Relaxed structures: P-31c Ti3O(0001) on P-3m1 Mg3Sb2(10-11)

5 cells of Ti3O(0001) on 3 of Mg3Sb2(10-11), with [1-100] along [2-1-1-3]; the film is strained by +3.6% and −4.7% in the plane and +0.5% along its normal. The learned potential PET-MAD placed the film on the substrate, for up to three pairs of terminations. DFT then relaxed up to 6 Å on each side of the interface, with the rest of the substrate held and the rest of the film rigid, and the same atoms of each slab alone.

The interface (63 Mg, 30 O, 42 Sb and 90 Ti atoms), relaxed in r2SCAN+rVV10:
225
Lattice="2.2795 8.2143 0 -13.6772 0 0 0 0 50.4" pbc="T T F"
Mg -9.121 1.534 6.756
Mg -4.562 1.534 6.756
Mg -0.003 1.534 6.756
Sb -11.401 3.074 7.125
Sb -6.842 3.074 7.125
Sb -2.283 3.074 7.125
Mg -9.119 5.121 7.81
Mg -4.56 5.121 7.81
Mg -0.001 5.121 7.81
Sb -11.401 7.112 7.767
Sb -6.842 7.112 7.767
Sb -2.283 7.112 7.767
Mg -11.402 0.375 8.605
Mg -6.842 0.375 8.605
Mg -2.283 0.375 8.605
Mg -11.396 3.335 9.956
Mg -6.837 3.335 9.956
Mg -2.277 3.335 9.956
Sb -9.12 4.881 10.682
Sb -4.561 4.881 10.682
Sb -0.001 4.881 10.682
Mg -11.394 6.996 10.89
Mg -6.835 6.996 10.89
Mg -2.276 6.996 10.89
Sb -11.398 0.794 11.388
Sb -6.839 0.794 11.388
Sb -2.28 0.794 11.388
Mg -9.118 2.308 12.059
Mg -4.559 2.308 12.059
Mg 0 2.308 12.059
Mg -9.118 5.255 13.446
Mg -4.559 5.255 13.446
Mg 0 5.255 13.446
Sb -11.398 6.769 14.116
Sb -6.839 6.769 14.116
Sb -2.28 6.769 14.116
Mg -11.398 0.623 14.483
Mg -6.839 0.623 14.483
Mg -2.28 0.623 14.483
Sb -9.118 2.692 14.85
Sb -4.559 2.692 14.85
Sb 0 2.692 14.85
Mg -11.398 4.206 15.521
Mg -6.839 4.206 15.521
Mg -2.28 4.206 15.521
Mg -11.398 7.153 16.908
Mg -6.839 7.153 16.908
Mg -2.28 7.153 16.908
Sb -11.398 0.453 17.579
Sb -6.839 0.453 17.579
Sb -2.28 0.453 17.579
Mg -9.118 2.521 17.946
Mg -4.559 2.521 17.946
Mg 0 2.521 17.946
Sb -11.398 4.589 18.313
Sb -6.839 4.589 18.313
Sb -2.28 4.589 18.313
Mg -9.118 6.104 18.984
Mg -4.559 6.104 18.984
Mg 0 6.104 18.984
Mg -11.398 0.836 20.37
Mg -6.839 0.836 20.37
Mg -2.28 0.836 20.37
Sb -9.118 2.35 21.041
Sb -4.559 2.35 21.041
Sb 0 2.35 21.041
Mg -11.398 4.419 21.408
Mg -6.839 4.419 21.408
Mg -2.28 4.419 21.408
Sb -9.118 6.487 21.775
Sb -4.559 6.487 21.775
Sb 0 6.487 21.775
Mg -11.398 8.002 22.446
Mg -6.839 8.002 22.446
Mg -2.28 8.002 22.446
Mg -9.118 2.734 23.832
Mg -4.559 2.734 23.832
Mg 0 2.734 23.832
Sb -11.401 4.076 24.453
Sb -2.319 4.227 24.586
Sb -6.782 4.253 24.588
Mg -4.651 6.449 24.634
Mg -0.046 6.361 24.667
Mg -8.853 6.457 24.762
Sb -9.012 0.248 25.239
Sb -4.62 0.177 25.24
Sb -0.08 0.188 25.197
Mg -11.416 1.588 26.136
Mg -2.314 1.72 26.059
Mg -6.848 1.811 26.205
Mg -11.386 5.782 26.533
Mg -2.267 5.908 26.853
Mg -6.567 5.113 27.317
Sb -8.997 6.258 27.69
Sb 0.173 5.73 28.163
Sb -4.346 6.385 28.643
Sb -2.543 1.681 28.85
Sb -11.377 0.582 28.901
Sb -7.191 2.803 28.907
Mg -8.509 0.278 28.962
Mg 1.791 7.936 28.965
Mg -4.489 3.596 29.071
Mg -9.647 4.12 29.423
Mg -2.091 7.902 29.447
Mg -0.591 3.442 29.478
O -8.277 0.474 30.934
O 0.341 2.386 30.942
O -10.333 2.872 30.885
O 1.9 7.676 30.919
O -5.265 0.887 30.952
O -4.567 3.779 30.988
O -1.578 4.339 31.032
O -9.649 5.425 30.951
O -6.737 6 31.023
O -1.064 7.139 30.999
Ti -11.669 1.753 31.897
Ti -8.742 2.136 31.922
Ti -5.135 5.41 31.941
Ti -10.143 7.095 31.927
Ti -0.743 1.084 32.01
Ti -5.758 2.592 31.991
Ti -2.966 3.308 31.996
Ti -8.016 4.976 31.987
Ti 0.612 6.647 31.976
Ti -4.376 8.199 31.97
Ti -3.722 0.515 32.125
Ti -2.111 5.926 32.105
Ti -7.161 7.586 32.062
Ti -0.044 3.858 32.2
Ti -10.789 4.337 32.165
Ti -10.11 1.073 34.146
Ti -12.876 0.474 34.196
Ti -7.169 1.535 34.246
Ti -1.441 2.716 34.223
Ti -6.44 4.326 34.172
Ti -11.475 6.015 34.186
Ti -5.601 7.011 34.236
Ti -2.816 7.638 34.22
Ti -4.232 2.116 34.263
Ti -12.159 3.193 34.329
Ti -9.22 3.717 34.255
Ti -3.514 4.836 34.28
Ti -0.576 5.426 34.302
Ti -8.541 6.468 34.266
Ti 0.162 8.144 34.297
O -5.468 1.057 35.5
O -2.571 1.572 35.515
O -10.464 2.684 35.506
O -7.572 3.201 35.494
O -1.813 4.344 35.515
O 1.091 4.867 35.522
O -6.833 5.972 35.491
O -3.946 6.493 35.504
O 1.858 7.638 35.493
O -8.951 8.144 35.485
Ti -0.874 1.072 36.725
Ti -5.889 2.715 36.725
Ti -10.904 4.357 36.725
Ti -2.242 6 36.725
Ti -7.257 7.643 36.725
Ti -3.803 0.53 36.782
Ti -11.609 1.559 36.784
Ti -8.818 2.172 36.782
Ti -2.947 3.202 36.784
Ti -0.156 3.815 36.782
Ti -7.962 4.845 36.784
Ti -5.171 5.458 36.782
Ti 0.701 6.487 36.784
Ti -10.186 7.101 36.782
Ti -4.314 8.13 36.784
Ti -13.081 0.482 38.951
Ti -10.14 0.975 39.01
Ti -7.214 1.512 38.959
Ti -4.419 2.125 38.951
Ti -1.478 2.617 39.01
Ti -12.229 3.155 38.959
Ti -9.434 3.768 38.951
Ti -6.493 4.26 39.01
Ti -3.567 4.798 38.959
Ti -0.772 5.41 38.951
Ti -11.508 5.903 39.01
Ti -8.582 6.44 38.959
Ti -5.787 7.053 38.951
Ti -2.845 7.546 39.01
Ti 0.08 8.083 38.959
O -8.455 0.461 40.239
O -5.563 0.998 40.24
O 0.207 2.104 40.239
O -10.578 2.64 40.24
O -4.808 3.747 40.239
O -1.916 4.283 40.24
O -9.823 5.39 40.239
O -6.931 5.926 40.24
O -1.16 7.033 40.239
O 1.731 7.569 40.24
Ti -3.877 0.48 41.445
Ti -8.892 2.123 41.445
Ti -0.229 3.766 41.445
Ti -5.244 5.409 41.445
Ti -10.259 7.052 41.445
Ti -0.941 0.973 41.518
Ti -11.828 1.595 41.476
Ti -5.956 2.615 41.518
Ti -3.165 3.238 41.476
Ti -10.971 4.258 41.518
Ti -8.18 4.881 41.476
Ti -2.309 5.901 41.518
Ti 0.482 6.524 41.476
Ti -7.324 7.544 41.518
Ti -4.533 8.167 41.476
Ti -10.242 0.983 43.634
Ti -1.579 2.626 43.634
Ti -6.595 4.269 43.634
Ti -11.609 5.912 43.634
Ti -2.947 7.554 43.634
Ti -13.085 0.405 43.7
Ti -7.36 1.503 43.677
Ti -4.423 2.047 43.7
Ti -12.375 3.146 43.677
Ti -9.438 3.69 43.7
Ti -3.713 4.788 43.677
Ti -0.776 5.333 43.7
Ti -8.728 6.431 43.677
Ti -5.79 6.976 43.7
Ti -0.065 8.074 43.677

The strained slab of P-31c Ti3O(0001) alone (30 O and 90 Ti atoms), relaxed in r2SCAN+rVV10:
120
Lattice="2.2795 8.2143 0 -13.6772 0 0 0 0 25.92" pbc="T T F"
O -8.269 0.566 6.623
O -5.341 1.078 6.631
O 0.393 2.209 6.623
O -10.356 2.721 6.631
O -4.622 3.852 6.623
O -1.694 4.363 6.631
O -9.637 5.495 6.623
O -6.708 6.006 6.631
O -0.975 7.137 6.623
O 1.954 7.649 6.631
Ti -6.67 0.071 7.551
Ti -3.773 0.507 7.561
Ti -0.738 1.031 7.627
Ti -11.685 1.714 7.551
Ti -8.788 2.15 7.561
Ti -5.753 2.674 7.627
Ti -3.022 3.357 7.551
Ti -0.126 3.793 7.561
Ti -10.768 4.317 7.627
Ti -8.037 4.999 7.551
Ti -5.141 5.436 7.561
Ti -2.106 5.96 7.627
Ti 0.625 6.642 7.551
Ti -10.156 7.079 7.561
Ti -7.12 7.602 7.627
Ti -12.894 0.462 9.844
Ti -10.104 1.069 9.785
Ti -4.232 2.105 9.844
Ti -1.442 2.711 9.785
Ti -9.247 3.748 9.844
Ti -6.457 4.354 9.785
Ti -0.585 5.391 9.844
Ti -11.471 5.997 9.785
Ti -5.6 7.034 9.844
Ti -2.809 7.64 9.785
Ti -7.167 1.552 9.875
Ti -12.182 3.195 9.875
Ti -3.52 4.838 9.875
Ti -8.535 6.481 9.875
Ti 0.127 8.123 9.875
O -5.472 1.054 11.094
O -2.578 1.573 11.097
O -10.487 2.697 11.094
O -7.593 3.216 11.097
O -1.825 4.34 11.094
O 1.069 4.859 11.097
O -6.84 5.982 11.094
O -3.946 6.502 11.097
O 1.823 7.625 11.094
O -8.961 8.145 11.097
Ti -0.888 1.074 12.315
Ti -5.903 2.717 12.315
Ti -10.918 4.36 12.315
Ti -2.256 6.002 12.315
Ti -7.271 7.645 12.315
Ti -3.817 0.532 12.371
Ti -11.623 1.561 12.373
Ti -8.832 2.175 12.371
Ti -2.961 3.204 12.373
Ti -0.17 3.818 12.371
Ti -7.976 4.847 12.373
Ti -5.185 5.46 12.371
Ti 0.686 6.49 12.373
Ti -10.2 7.103 12.371
Ti -4.329 8.133 12.373
Ti -13.095 0.484 14.541
Ti -7.228 1.514 14.549
Ti -4.433 2.127 14.541
Ti -12.243 3.157 14.549
Ti -9.448 3.77 14.541
Ti -3.581 4.8 14.549
Ti -0.786 5.413 14.541
Ti -8.596 6.443 14.549
Ti -5.801 7.055 14.541
Ti 0.066 8.085 14.549
Ti -10.154 0.977 14.6
Ti -1.492 2.62 14.6
Ti -6.507 4.263 14.6
Ti -11.522 5.905 14.6
Ti -2.86 7.548 14.6
O -8.469 0.464 15.829
O -5.577 1 15.83
O 0.193 2.106 15.829
O -10.592 2.643 15.83
O -4.822 3.749 15.829
O -1.93 4.285 15.83
O -9.837 5.392 15.829
O -6.945 5.928 15.83
O -1.174 7.035 15.829
O 1.717 7.571 15.83
Ti -3.891 0.483 17.035
Ti -8.906 2.126 17.035
Ti -0.243 3.768 17.035
Ti -5.258 5.411 17.035
Ti -10.273 7.054 17.035
Ti -0.955 0.975 17.108
Ti -11.842 1.597 17.066
Ti -5.97 2.618 17.108
Ti -3.179 3.24 17.066
Ti -10.985 4.26 17.108
Ti -8.194 4.883 17.066
Ti -2.323 5.903 17.108
Ti 0.468 6.526 17.066
Ti -7.338 7.546 17.108
Ti -4.547 8.169 17.066
Ti -10.256 0.985 19.224
Ti -1.594 2.628 19.224
Ti -6.609 4.271 19.224
Ti -11.623 5.914 19.224
Ti -2.961 7.557 19.224
Ti -13.099 0.407 19.29
Ti -7.374 1.505 19.267
Ti -4.437 2.05 19.29
Ti -12.389 3.148 19.267
Ti -9.452 3.692 19.29
Ti -3.727 4.791 19.267
Ti -0.79 5.335 19.29
Ti -8.742 6.434 19.267
Ti -5.805 6.978 19.29
Ti -0.08 8.076 19.267
